Relaxed point defects in NaLiZn2Al2Mg2Te8 (P-4)

Each is one defect in a periodic cell, named by the atoms that it adds and removes. Nearby atoms may have rearranged, and its site needn't be the most stable one. Unless it was free, the lattice is the bulk crystal's, which may come from another functional.

One Te vacancy (Al8Li4Mg8Na4Te31Zn8, charge +2), relaxed in r2SCAN:
63
Lattice="-12.7677 0 0 0 -12.7677 0 -6.3839 -6.3839 12.3923" pbc="T T T"
Zn -3.161 -9.626 0.081
Zn -9.594 -9.51 0.053
Zn -9.582 -3.227 0.068
Zn -3.474 -2.784 0.605
Te -11.139 -10.955 1.64
Te -4.807 -11.023 1.595
Te -7.987 -8.112 1.628
Te -1.605 -8.086 1.569
Te -11.252 -4.633 1.575
Te -7.982 -1.774 1.593
Te -4.772 -4.643 1.783
Te -1.551 -1.661 1.817
Mg -9.585 -12.782 3.116
Al -6.399 -9.573 3.125
Al -12.751 -9.517 3.121
Mg -9.623 -6.383 3.122
Al -12.742 -3.243 3.25
Al -6.453 -3.171 3.211
Mg -3.246 -12.671 3.254
Mg -3.136 -6.439 3.268
Te -7.887 -11.132 4.644
Te -11.258 -14.413 4.727
Te -4.935 -14.399 4.718
Te -14.229 -11.064 4.679
Te -4.923 -8.06 4.728
Te -11.29 -8.006 4.704
Te -7.915 -4.757 4.693
Te -14.222 -4.777 4.779
Zn -12.827 -12.779 6.099
Zn -6.405 -12.709 6.082
Zn -6.401 -6.357 6.131
Li -15.97 -15.965 6.224
Li -15.899 -9.587 6.232
Li -9.556 -9.596 6.154
Zn -12.738 -6.419 6.229
Li -9.587 -3.269 6.258
Te -11.153 -11.337 7.645
Te -8.028 -7.839 7.64
Te -7.91 -14.269 7.689
Te -14.398 -14.226 7.684
Te -4.766 -11.354 7.668
Te -4.744 -4.96 7.696
Te -14.354 -7.857 7.766
Te -11.15 -4.979 7.79
Mg -5.799 -9.038 8.685
Al -9.972 -13.297 8.781
Mg -12.846 -16.006 9.225
Al -15.972 -12.804 9.249
Mg -6.318 -16.04 9.279
Mg -12.809 -9.663 9.275
Al -9.52 -6.406 9.288
Al -15.884 -6.323 9.282
Te -10.702 -8.346 10.695
Te -14.548 -17.477 10.84
Te -8.174 -17.514 10.781
Te -11.014 -14.459 10.778
Te -17.424 -14.355 10.801
Te -14.615 -11.154 10.766
Te -17.284 -7.947 10.81
Na -6.663 -12.514 12.066
Na -12.626 -6.546 12.159
Na -6.382 -19.136 12.388
Na -12.744 -12.697 12.359

One Te vacancy (Al8Li4Mg8Na4Te31Zn8, charge -2), relaxed in r2SCAN:
63
Lattice="-12.7677 0 0 0 -12.7677 0 -6.3839 -6.3839 12.3923" pbc="T T T"
Zn -9.648 -9.527 0.027
Na -6.216 -6.312 0.077
Te -4.792 -10.947 1.549
Te -8.004 -8.136 1.614
Te -1.601 -8.09 1.572
Te -11.241 -4.618 1.551
Te -4.533 -4.463 1.61
Te -11.14 -10.971 1.709
Te -8.003 -1.832 1.662
Te -1.55 -1.628 1.764
Al -6.399 -9.585 3.143
Mg -9.618 -6.348 3.091
Al -6.285 -3.265 3.12
Mg -9.552 -12.804 3.204
Mg -3.231 -12.677 3.157
Al -12.806 -9.517 3.162
Mg -3.223 -6.354 3.154
Al -12.745 -3.149 3.169
Te -4.878 -14.381 4.675
Te -7.818 -11.168 4.709
Te -14.318 -11.046 4.729
Te -4.892 -8.06 4.703
Te -11.312 -7.961 4.686
Te -7.794 -4.852 4.657
Te -14.219 -4.75 4.707
Te -11.296 -14.4 4.762
Li -9.578 -3.329 6.124
Zn -6.35 -12.853 6.247
Zn -12.847 -12.733 6.186
Li -9.612 -9.583 6.167
Zn -12.78 -6.363 6.235
Li -3.2 -3.207 6.213
Zn -6.376 -6.492 6.251
Li -3.316 -9.608 6.438
Te -8.008 -14.416 7.547
Te -11.164 -11.336 7.625
Te -14.475 -14.195 7.741
Te -4.756 -4.961 7.725
Te -14.349 -7.852 7.768
Te -8.034 -7.941 7.767
Te -11.174 -4.898 7.753
Te -5.027 -11.292 7.934
Al -9.185 -12.541 9.108
Mg -6.402 -15.978 9.219
Mg -12.678 -9.625 9.248
Al -9.616 -6.438 9.246
Mg -12.709 -15.814 9.29
Al -16.072 -12.747 9.307
Al -15.944 -6.398 9.317
Mg -7.469 -10.264 9.498
Te -10.812 -14.217 10.664
Te -17.364 -8.092 10.651
Te -8.186 -17.552 10.76
Te -14.557 -17.429 10.782
Te -14.538 -11.179 10.782
Te -10.78 -8.197 10.779
Te -17.532 -14.319 10.874
Zn -8.413 -9.542 11.935
Na -6.942 -12.313 12.024
Zn -9.582 -15.876 12.317
Zn -15.991 -9.539 12.35
Na -12.716 -6.515 12.261
Na -19.034 -6.406 12.331

One Te vacancy (Al8Li4Mg8Na4Te31Zn8, charge +1, atomic moments summing to 0.4 μB), relaxed in r2SCAN:
63
Lattice="-12.7677 0 0 0 -12.7677 0 -6.3839 -6.3839 12.3923" pbc="T T T"
Na -12.768 -12.735 0.012
Zn -9.57 -9.527 0.031
Na -6.429 -6.298 0.003
Zn -3.19 -9.619 0.092
Zn -9.604 -3.235 0.062
Zn -3.491 -2.783 0.577
Te -11.31 -4.665 1.51
Te -11.115 -10.959 1.648
Te -4.8 -11.044 1.629
Te -1.585 -8.102 1.585
Te -7.996 -1.794 1.608
Te -7.995 -8.14 1.656
Te -4.769 -4.646 1.779
Te -1.561 -1.673 1.8
Mg -9.578 -12.79 3.143
Al -12.732 -9.517 3.132
Mg -9.646 -6.374 3.091
Al -6.394 -9.597 3.15
Al -12.731 -3.244 3.228
Al -6.444 -3.184 3.221
Mg -3.241 -12.696 3.268
Mg -3.117 -6.442 3.259
Te -11.269 -14.411 4.716
Te -4.926 -14.418 4.729
Te -7.872 -11.154 4.675
Te -14.225 -11.068 4.66
Te -4.92 -8.05 4.727
Te -11.269 -7.997 4.709
Te -7.94 -4.759 4.684
Te -14.204 -4.777 4.771
Zn -6.424 -12.766 6.134
Zn -12.781 -12.701 6.14
Zn -6.417 -6.352 6.129
Li -15.93 -15.953 6.245
Li -15.887 -9.584 6.213
Li -9.563 -9.617 6.178
Zn -12.717 -6.408 6.242
Li -9.536 -15.96 6.317
Te -14.366 -14.199 7.698
Te -11.12 -11.329 7.672
Te -4.744 -11.347 7.657
Te -8.015 -7.845 7.661
Te -4.743 -4.954 7.682
Te -7.866 -14.231 7.782
Te -14.348 -7.852 7.756
Te -11.121 -4.972 7.797
Al -10.363 -13.747 8.45
Mg -5.765 -9.028 8.683
Al -15.961 -12.799 9.247
Mg -12.779 -9.69 9.224
Mg -6.322 -16.023 9.263
Mg -12.677 -15.864 9.269
Al -9.511 -6.4 9.3
Al -15.86 -6.296 9.266
Te -10.759 -8.293 10.713
Te -8.169 -17.509 10.793
Te -14.506 -17.415 10.767
Te -17.409 -14.35 10.811
Te -14.618 -11.122 10.752
Te -17.268 -7.908 10.812
Te -10.962 -14.368 10.934
Na -6.801 -12.564 11.926
Na -12.686 -6.5 12.183

One Te vacancy (Al8Li4Mg8Na4Te31Zn8, charge -1, atomic moments summing to 0.4 μB), loosely relaxed in r2SCAN:
63
Lattice="-12.7677 0 0 0 -12.7677 0 -6.3839 -6.3839 12.3923" pbc="T T T"
Zn -3.205 -9.581 0.028
Zn -9.631 -9.525 0.027
Na -0.038 -12.749 0.064
Na -6.312 -6.282 0.107
Zn -9.593 -3.23 0.053
Te -1.594 -8.078 1.549
Te -11.268 -4.689 1.529
Te -4.759 -11.023 1.647
Te -7.999 -8.16 1.637
Te -4.606 -4.477 1.609
Te -1.662 -1.852 1.625
Te -11.139 -10.962 1.688
Te -8.004 -1.837 1.668
Al -12.801 -9.522 3.142
Mg -9.623 -6.378 3.111
Mg -3.248 -6.352 3.121
Al -6.309 -3.28 3.131
Al -12.772 -3.185 3.119
Mg -9.569 -12.804 3.179
Mg -3.173 -12.824 3.16
Al -6.385 -9.596 3.161
Te -11.308 -14.418 4.72
Te -4.931 -14.394 4.718
Te -7.854 -11.158 4.709
Te -14.271 -11.113 4.703
Te -11.312 -7.999 4.703
Te -4.895 -8.047 4.704
Te -14.235 -4.765 4.684
Te -7.855 -4.796 4.674
Zn -12.779 -12.75 6.195
Zn -6.4 -12.788 6.236
Li -9.585 -9.595 6.213
Zn -12.793 -6.378 6.19
Zn -6.381 -6.416 6.181
Li -9.574 -3.247 6.187
Li -3.188 -3.196 6.19
Li -16.028 -9.619 6.333
Te -8.007 -14.313 7.692
Te -14.463 -14.182 7.719
Te -11.119 -11.345 7.732
Te -14.367 -7.86 7.742
Te -8.01 -7.86 7.708
Te -11.185 -4.912 7.709
Te -4.753 -4.931 7.707
Te -4.944 -11.277 7.883
Mg -12.824 -15.941 9.228
Al -9.616 -6.401 9.225
Mg -6.36 -15.972 9.26
Al -16.03 -12.751 9.313
Al -9.544 -12.842 9.318
Mg -12.702 -9.591 9.266
Al -15.937 -6.372 9.265
Mg -6.538 -9.503 9.536
Te -8.198 -17.523 10.743
Te -14.57 -17.48 10.794
Te -11.045 -14.437 10.802
Te -14.551 -11.141 10.779
Te -10.786 -8.164 10.764
Te -17.309 -7.959 10.821
Te -17.493 -14.301 10.879
Zn -8.44 -9.547 11.467
Na -6.963 -12.314 11.889
Na -12.698 -6.507 12.314

One Na vacancy (Al8Li4Mg8Na3Te32Zn8, charge -1), relaxed in r2SCAN:
63
Lattice="-12.7677 0 0 0 -12.7677 0 -6.3839 -6.3839 12.3923" pbc="T T T"
Zn -9.655 -9.663 0.037
Zn -3.108 -3.107 0.035
Te -11.328 -11.125 1.467
Te -1.439 -1.641 1.465
Te -4.731 -10.982 1.638
Te -8.052 -8.217 1.628
Te -1.637 -8.18 1.637
Te -11.126 -4.587 1.642
Te -4.71 -4.552 1.632
Te -8.033 -1.785 1.631
Mg -3.107 -12.811 3.073
Mg -9.659 -12.733 3.07
Al -12.741 -9.627 3.094
Al -6.387 -9.597 3.146
Al -6.378 -3.172 3.143
Al -12.792 -3.14 3.094
Mg -9.58 -6.391 3.156
Mg -3.185 -6.385 3.156
Te -11.299 -14.391 4.683
Te -4.888 -14.37 4.666
Te -7.876 -11.171 4.662
Te -14.23 -11.15 4.677
Te -11.307 -8.037 4.676
Te -4.928 -8.012 4.684
Te -7.834 -4.763 4.676
Te -14.223 -4.738 4.669
Zn -12.765 -12.768 6.174
Zn -6.382 -12.769 6.189
Li -15.953 -9.588 6.189
Li -9.563 -9.583 6.202
Zn -12.764 -6.384 6.189
Zn -6.381 -6.384 6.205
Li -15.96 -3.196 6.2
Li -9.568 -3.191 6.188
Te -7.979 -14.264 7.719
Te -14.394 -14.218 7.7
Te -11.146 -11.316 7.703
Te -4.786 -11.273 7.716
Te -14.419 -7.838 7.709
Te -8.003 -7.849 7.699
Te -11.12 -4.925 7.713
Te -4.767 -4.916 7.701
Mg -12.767 -15.965 9.224
Al -15.983 -12.763 9.237
Al -9.556 -12.777 9.237
Mg -12.775 -9.573 9.222
Mg -6.424 -16.049 9.315
Mg -6.348 -9.496 9.307
Al -16.015 -6.408 9.288
Al -9.524 -6.365 9.288
Te -14.564 -17.516 10.743
Te -17.366 -14.42 10.746
Te -8.171 -11.122 10.746
Te -10.972 -8.03 10.74
Te -10.931 -14.448 10.752
Te -14.604 -11.097 10.752
Te -8.023 -17.726 10.918
Te -17.517 -7.821 10.911
Zn -9.482 -16.049 12.345
Zn -16.052 -9.49 12.34
Na -19.149 -12.766 12.391
Na -12.764 -12.767 12.385
Na -12.762 -6.383 12.389

One Mg vacancy (Al8Li4Mg7Na4Te32Zn8, charge -2), relaxed in r2SCAN:
63
Lattice="-12.7677 0 0 0 -12.7677 0 -6.3839 -6.3839 12.3923" pbc="T T T"
Na -12.759 -12.753 0.022
Na -12.768 -6.391 0.01
Te -4.779 -11.009 1.618
Te -7.982 -8.142 1.612
Te -4.732 -4.579 1.6
Te -8.039 -1.805 1.597
Te -1.634 -1.793 1.644
Te -11.114 -10.961 1.67
Te -1.645 -8.185 1.664
Te -11.132 -4.594 1.651
Al -6.384 -3.191 3.108
Mg -9.561 -12.794 3.17
Mg -3.174 -12.755 3.168
Al -12.767 -9.576 3.202
Al -6.382 -9.575 3.151
Mg -9.591 -6.407 3.167
Mg -3.203 -6.359 3.166
Al -12.767 -3.192 3.172
Te -11.305 -14.391 4.713
Te -4.931 -14.387 4.672
Te -14.217 -11.163 4.726
Te -7.866 -11.124 4.7
Te -11.317 -7.995 4.73
Te -4.896 -8.027 4.699
Te -14.229 -4.764 4.711
Te -7.832 -4.77 4.666
Li -15.955 -15.945 6.193
Zn -6.39 -12.761 6.193
Zn -6.371 -6.389 6.191
Li -9.567 -3.213 6.19
Zn -12.689 -12.734 6.302
Li -9.641 -9.626 6.298
Li -15.877 -9.533 6.295
Zn -12.843 -6.415 6.304
Te -14.41 -14.237 7.709
Te -8.004 -14.248 7.68
Te -4.768 -11.318 7.684
Te -7.999 -7.826 7.685
Te -11.127 -4.909 7.708
Te -4.762 -4.903 7.681
Te -11.215 -11.261 7.824
Te -14.319 -7.89 7.827
Mg -12.768 -15.96 9.229
Mg -6.384 -15.961 9.211
Al -9.606 -12.739 9.17
Mg -6.386 -9.577 9.208
Al -15.932 -6.417 9.173
Al -15.945 -12.739 9.29
Al -9.59 -6.41 9.29
Te -14.548 -11.025 10.58
Te -10.991 -8.118 10.583
Te -8.149 -11.16 10.733
Te -17.395 -7.994 10.735
Te -14.559 -17.53 10.752
Te -8.155 -17.5 10.757
Te -17.376 -14.422 10.752
Te -10.979 -14.392 10.756
Na -12.837 -12.648 12.263
Zn -15.952 -9.667 12.28
Zn -9.59 -9.482 12.279
Na -12.699 -6.496 12.269
Zn -15.939 -15.961 12.379
Zn -9.593 -15.958 12.381

One Mg vacancy (Al8Li4Mg7Na4Te32Zn8, charge -1, atomic moments summing to 0.6 μB), relaxed in r2SCAN:
63
Lattice="-12.7677 0 0 0 -12.7677 0 -6.3839 -6.3839 12.3923" pbc="T T T"
Na -12.762 -12.737 0.027
Zn -3.221 -9.585 0.014
Na -12.748 -6.399 0.052
Te -4.795 -11.031 1.613
Te -7.987 -8.14 1.62
Te -11.104 -4.56 1.647
Te -4.734 -4.581 1.602
Te -8.024 -1.794 1.592
Te -1.641 -1.786 1.636
Te -11.114 -10.953 1.666
Te -1.652 -8.195 1.665
Al -6.383 -3.191 3.112
Mg -9.565 -12.783 3.154
Mg -3.186 -12.759 3.176
Al -12.765 -9.573 3.197
Al -6.39 -9.579 3.151
Mg -9.588 -6.396 3.17
Mg -3.202 -6.366 3.163
Al -12.773 -3.18 3.172
Te -11.304 -14.369 4.724
Te -4.935 -14.39 4.679
Te -14.22 -11.156 4.726
Te -7.876 -11.133 4.703
Te -11.321 -7.989 4.728
Te -4.897 -8.034 4.697
Te -14.224 -4.767 4.706
Te -7.832 -4.767 4.668
Li -3.189 -15.95 6.183
Zn -6.396 -12.766 6.189
Zn -6.362 -6.384 6.177
Li -9.568 -3.215 6.189
Zn -12.746 -12.736 6.307
Li -15.897 -9.551 6.283
Li -9.622 -9.574 6.268
Zn -12.826 -6.411 6.302
Te -14.413 -14.244 7.712
Te -8.011 -14.248 7.685
Te -4.773 -11.319 7.677
Te -7.987 -7.832 7.679
Te -11.131 -4.91 7.709
Te -4.765 -4.897 7.675
Te -11.158 -11.277 7.817
Te -14.346 -7.884 7.819
Mg -12.769 -15.963 9.237
Mg -6.384 -15.967 9.224
Al -9.57 -12.777 9.239
Mg -6.376 -9.578 9.208
Al -15.948 -6.393 9.185
Al -15.959 -12.74 9.271
Al -9.578 -6.41 9.255
Te -10.989 -8.187 10.528
Te -14.533 -11.016 10.559
Te -17.402 -7.979 10.734
Te -14.559 -17.527 10.757
Te -8.185 -17.511 10.76
Te -17.369 -14.411 10.757
Te -10.99 -14.396 10.778
Te -8.12 -11.169 10.752
Na -12.699 -6.517 12.238
Na -12.842 -12.646 12.278
Zn -15.945 -9.611 12.273
Zn -9.577 -9.525 12.292
Zn -15.936 -15.953 12.389

One Zn vacancy (Al8Li4Mg8Na4Te32Zn7, charge -2), relaxed in r2SCAN:
63
Lattice="-12.7677 0 0 0 -12.7677 0 -6.3839 -6.3839 12.3923" pbc="T T T"
Zn -3.191 -9.572 0.012
Zn -3.194 -3.187 -0.001
Na -12.67 -12.682 0.061
Na -6.471 -6.463 0.06
Te -11.088 -10.853 1.646
Te -8.059 -8.291 1.638
Te -11.121 -4.626 1.647
Te -4.77 -4.598 1.627
Te -8.033 -1.754 1.64
Te -1.612 -1.779 1.622
Te -4.754 -10.976 1.655
Te -1.63 -8.17 1.656
Mg -9.66 -12.673 3.122
Al -6.397 -9.487 3.149
Mg -9.494 -6.482 3.122
Al -12.75 -3.204 3.148
Al -6.406 -3.176 3.145
Mg -3.2 -12.767 3.156
Al -12.754 -9.659 3.151
Mg -3.189 -6.387 3.16
Te -11.3 -14.391 4.694
Te -4.925 -14.399 4.696
Te -14.272 -11.156 4.723
Te -7.833 -11.14 4.682
Te -11.317 -8.012 4.691
Te -4.883 -7.993 4.732
Te -14.231 -4.752 4.697
Te -7.857 -4.757 4.688
Li -15.958 -15.961 6.232
Li -9.571 -15.958 6.201
Zn -12.79 -12.782 6.197
Zn -6.403 -12.744 6.186
Li -15.961 -9.58 6.203
Li -9.572 -9.581 6.17
Zn -12.747 -6.401 6.187
Zn -6.368 -6.36 6.2
Te -14.396 -14.212 7.703
Te -8.004 -14.234 7.702
Te -11.143 -11.305 7.698
Te -4.779 -11.268 7.669
Te -14.378 -7.883 7.664
Te -8.018 -7.843 7.696
Te -11.145 -4.912 7.7
Te -4.765 -4.933 7.704
Al -16.047 -12.785 9.245
Al -9.589 -12.786 9.243
Mg -12.773 -9.58 9.236
Mg -6.386 -9.572 9.233
Al -15.879 -6.372 9.238
Al -9.566 -6.363 9.246
Mg -12.861 -16.04 9.262
Mg -6.289 -15.877 9.273
Te -14.686 -17.466 10.731
Te -8.146 -17.502 10.749
Te -11.006 -14.417 10.744
Te -14.563 -11.137 10.737
Te -17.362 -8.019 10.734
Te -17.237 -14.452 10.751
Te -8.171 -11.153 10.769
Te -10.989 -7.993 10.77
Na -12.86 -19.044 12.323
Na -19.068 -12.863 12.324
Zn -15.961 -9.576 12.383

One Zn vacancy (Al8Li4Mg8Na4Te32Zn7, charge -1, atomic moments summing to 0.6 μB), loosely relaxed in r2SCAN:
63
Lattice="-12.7677 0 0 0 -12.7677 0 -6.3839 -6.3839 12.3923" pbc="T T T"
Zn -3.191 -9.572 0.013
Na -12.606 -12.614 0.109
Na -6.536 -6.528 0.099
Te -4.772 -10.99 1.638
Te -1.612 -8.155 1.638
Te -11.142 -4.63 1.614
Te -4.785 -4.612 1.603
Te -8.019 -1.753 1.612
Te -1.597 -1.767 1.595
Te -10.948 -10.738 1.712
Te -8.195 -8.402 1.704
Mg -3.202 -12.782 3.14
Mg -3.184 -6.372 3.143
Al -12.757 -3.203 3.13
Al -6.401 -3.178 3.129
Mg -9.584 -12.713 3.161
Al -12.749 -9.572 3.19
Al -6.402 -9.575 3.187
Mg -9.573 -6.442 3.159
Te -11.29 -14.391 4.664
Te -4.923 -14.407 4.69
Te -14.245 -11.156 4.683
Te -7.829 -11.17 4.747
Te -4.909 -7.994 4.688
Te -7.869 -4.761 4.661
Te -14.234 -4.743 4.691
Te -11.328 -7.979 4.755
Li -15.958 -15.961 6.217
Li -9.57 -15.956 6.195
Zn -12.755 -12.767 6.174
Zn -6.376 -12.785 6.227
Li -9.574 -9.578 6.201
Li -3.192 -9.58 6.184
Zn -12.775 -6.357 6.234
Zn -6.402 -6.38 6.173
Te -14.374 -14.202 7.659
Te -8.014 -14.245 7.724
Te -11.14 -11.303 7.704
Te -4.769 -11.276 7.688
Te -14.389 -7.876 7.683
Te -8.022 -7.844 7.704
Te -11.133 -4.898 7.722
Te -4.787 -4.943 7.657
Mg -12.841 -15.996 9.237
Mg -6.308 -15.918 9.245
Al -15.996 -12.785 9.22
Mg -12.764 -9.578 9.247
Mg -6.395 -9.572 9.247
Al -15.931 -6.372 9.21
Al -9.592 -12.779 9.259
Al -9.562 -6.367 9.264
Te -14.719 -17.423 10.683
Te -17.192 -14.506 10.702
Te -14.551 -11.149 10.748
Te -17.376 -8 10.748
Te -8.134 -17.508 10.774
Te -11.016 -14.408 10.768
Te -8.163 -11.163 10.783
Te -10.993 -7.988 10.782
Na -12.892 -19.017 12.274
Na -19.031 -12.899 12.27
Zn -15.964 -9.576 12.372
Zn -9.577 -9.574 12.385

One Al vacancy (Al7Li4Mg8Na4Te32Zn8, charge -3), relaxed in r2SCAN:
63
Lattice="-12.7677 0 0 0 -12.7677 0 -6.3839 -6.3839 12.3923" pbc="T T T"
Na -6.376 -6.361 0.001
Zn -9.594 -3.207 0.009
Zn -3.17 -3.185 0.012
Na -6.384 -0.02 0.003
Na -12.672 -12.65 0.101
Zn -9.565 -9.76 0.101
Zn -3.188 -9.398 0.105
Na -0.091 -6.507 0.1
Te -4.784 -10.991 1.641
Te -7.979 -8.159 1.638
Te -11.137 -4.626 1.626
Te -1.626 -1.765 1.624
Te -11.117 -10.886 1.74
Te -1.631 -8.277 1.744
Te -4.734 -4.587 1.661
Te -8.025 -1.806 1.652
Mg -9.649 -12.7 3.067
Mg -3.108 -6.467 3.068
Al -12.764 -3.194 3.143
Mg -3.15 -12.7 3.25
Al -6.382 -9.576 3.163
Al -6.382 -3.196 3.161
Mg -9.624 -6.468 3.254
Te -14.212 -11.135 4.606
Te -11.342 -8.019 4.616
Te -11.312 -14.396 4.683
Te -4.929 -14.396 4.696
Te -7.866 -11.141 4.699
Te -4.901 -8.011 4.701
Te -14.224 -4.757 4.677
Te -7.843 -4.764 4.689
Zn -12.942 -12.745 6.079
Li -15.879 -9.681 6.12
Li -9.656 -9.479 6.114
Zn -12.598 -6.397 6.088
Li -9.567 -15.938 6.179
Zn -6.394 -12.748 6.177
Zn -6.375 -6.404 6.176
Li -3.191 -3.221 6.18
Te -11.168 -11.331 7.626
Te -14.37 -7.823 7.631
Te -14.422 -14.265 7.708
Te -7.993 -14.229 7.716
Te -4.77 -11.306 7.71
Te -8.005 -7.849 7.707
Te -11.112 -4.881 7.713
Te -4.78 -4.925 7.714
Mg -12.766 -9.578 9.135
Mg -12.769 -15.959 9.205
Al -15.988 -12.808 9.248
Al -9.613 -12.742 9.204
Mg -6.389 -9.58 9.237
Al -15.931 -6.417 9.203
Al -9.548 -6.349 9.248
Mg -6.383 -15.96 9.299
Te -14.523 -17.549 10.7
Te -11.009 -14.383 10.709
Te -14.561 -11.118 10.716
Te -10.973 -8.038 10.72
Te -8.2 -17.498 10.807
Te -17.328 -14.429 10.811
Te -8.166 -11.159 10.757
Te -17.374 -8.008 10.754

One Al vacancy (Al7Li4Mg8Na4Te32Zn8, charge -2, atomic moments summing to 0.6 μB), relaxed in r2SCAN:
63
Lattice="-12.7677 0 0 0 -12.7677 0 -6.3839 -6.3839 12.3923" pbc="T T T"
Zn -9.555 -9.744 0.063
Zn -3.194 -9.409 0.065
Na -12.637 -12.543 0.159
Na -0.135 -6.616 0.158
Te -4.79 -10.985 1.618
Te -7.966 -8.165 1.616
Te -11.171 -4.644 1.594
Te -4.724 -4.571 1.649
Te -8.039 -1.82 1.64
Te -1.598 -1.745 1.595
Te -11.069 -10.775 1.84
Te -1.682 -8.384 1.854
Mg -9.603 -12.7 3.076
Mg -3.156 -6.461 3.083
Al -12.765 -3.192 3.124
Mg -3.151 -12.703 3.184
Al -6.379 -9.576 3.164
Mg -9.622 -6.463 3.181
Al -6.385 -3.197 3.156
Te -11.306 -14.383 4.658
Te -4.914 -14.388 4.678
Te -14.261 -11.11 4.66
Te -7.844 -11.148 4.705
Te -11.283 -8.051 4.667
Te -4.922 -8.005 4.711
Te -14.224 -4.768 4.656
Te -7.859 -4.777 4.671
Zn -12.864 -12.725 6.08
Zn -12.677 -6.425 6.087
Zn -6.379 -12.762 6.183
Li -15.937 -9.63 6.169
Li -9.597 -9.541 6.164
Zn -6.393 -6.394 6.184
Li -9.57 -3.175 6.165
Li -3.188 -3.218 6.167
Te -11.151 -11.324 7.646
Te -14.387 -7.834 7.648
Te -14.417 -14.234 7.673
Te -7.994 -14.237 7.701
Te -4.78 -11.305 7.722
Te -7.999 -7.856 7.719
Te -11.12 -4.916 7.673
Te -4.779 -4.917 7.699
Mg -12.766 -15.96 9.162
Al -15.985 -12.8 9.244
Al -9.592 -12.755 9.21
Mg -12.763 -9.577 9.153
Al -15.948 -6.403 9.207
Al -9.552 -6.357 9.243
Mg -6.381 -15.96 9.278
Mg -6.389 -9.582 9.273
Te -14.516 -17.537 10.688
Te -11.012 -14.391 10.697
Te -14.568 -11.113 10.712
Te -10.966 -8.038 10.719
Te -8.194 -17.496 10.796
Te -17.333 -14.43 10.804
Te -8.15 -11.195 10.789
Te -17.394 -7.963 10.783
Na -12.752 -12.726 12.381
Zn -15.998 -9.593 12.38
Zn -9.539 -9.563 12.387
Na -12.776 -6.42 12.384

One interstitial Te atom (Al8Li4Mg8Na4Te33Zn8, charge -2), loosely relaxed in r2SCAN:
65
Lattice="-12.7677 0 0 0 -12.7677 0 -6.3839 -6.3839 12.3923" pbc="T T T"
Zn -3.2 -9.605 0.03
Na -12.693 -6.247 0.048
Na -6.502 -6.145 0.034
Zn -3.17 -3.162 0.036
Na -6.552 -12.673 0.07
Te -1.624 -8.117 1.585
Te -1.582 -1.704 1.614
Te -4.741 -10.982 1.709
Te -11.121 -10.822 1.664
Te -7.972 -8.082 1.732
Te -4.541 -4.721 1.717
Te -11.055 -4.457 1.685
Te -7.526 -2.045 2.041
Mg -9.399 -12.903 2.824
Al -12.74 -9.438 3.129
Mg -3.147 -12.765 3.241
Al -6.353 -9.544 3.223
Mg -9.482 -6.249 3.247
Al -12.764 -3.132 3.173
Mg -3.09 -6.463 3.279
Al -5.997 -3.366 3.461
Te -11.249 -14.285 4.615
Te -7.836 -11.23 4.63
Te -14.201 -11.015 4.673
Te -11.359 -7.848 4.697
Te -4.881 -8.035 4.821
Te -14.212 -4.706 4.759
Te -4.598 -14.516 4.938
Te -7.679 -4.817 4.877
Li -9.745 -9.676 5.959
Zn -6.363 -12.934 6.07
Zn -12.713 -12.651 6.103
Li -9.537 -3.168 6.105
Li -15.893 -9.541 6.326
Zn -12.798 -6.306 6.343
Zn -6.376 -6.484 6.415
Li -15.812 -16.094 6.55
Te -4.768 -11.428 7.504
Te -8.353 -7.875 7.485
Te -14.291 -14.103 7.649
Te -8.057 -14.238 7.709
Te -11.173 -11.247 7.748
Te -11.093 -4.832 7.723
Te -14.456 -7.734 7.861
Te -4.806 -4.972 7.905
Mg -6.905 -9.993 8.609
Mg -12.612 -15.719 9.16
Al -15.995 -12.771 9.168
Mg -6.452 -15.955 9.296
Al -9.635 -12.783 9.273
Mg -12.853 -9.518 9.289
Al -9.634 -6.408 9.274
Al -16.136 -6.478 9.623
Te -5.386 -8.364 10.015
Te -14.401 -17.117 10.566
Te -17.4 -14.344 10.74
Te -8.229 -11.178 10.737
Te -14.766 -11.046 10.705
Te -8.177 -17.595 10.836
Te -10.996 -14.309 10.888
Te -11.047 -7.983 10.854
Zn -16.663 -9.505 11.831
Te -15.783 -7.098 12.15
Na -18.832 -6.508 12.268
Zn -15.855 -15.878 12.359
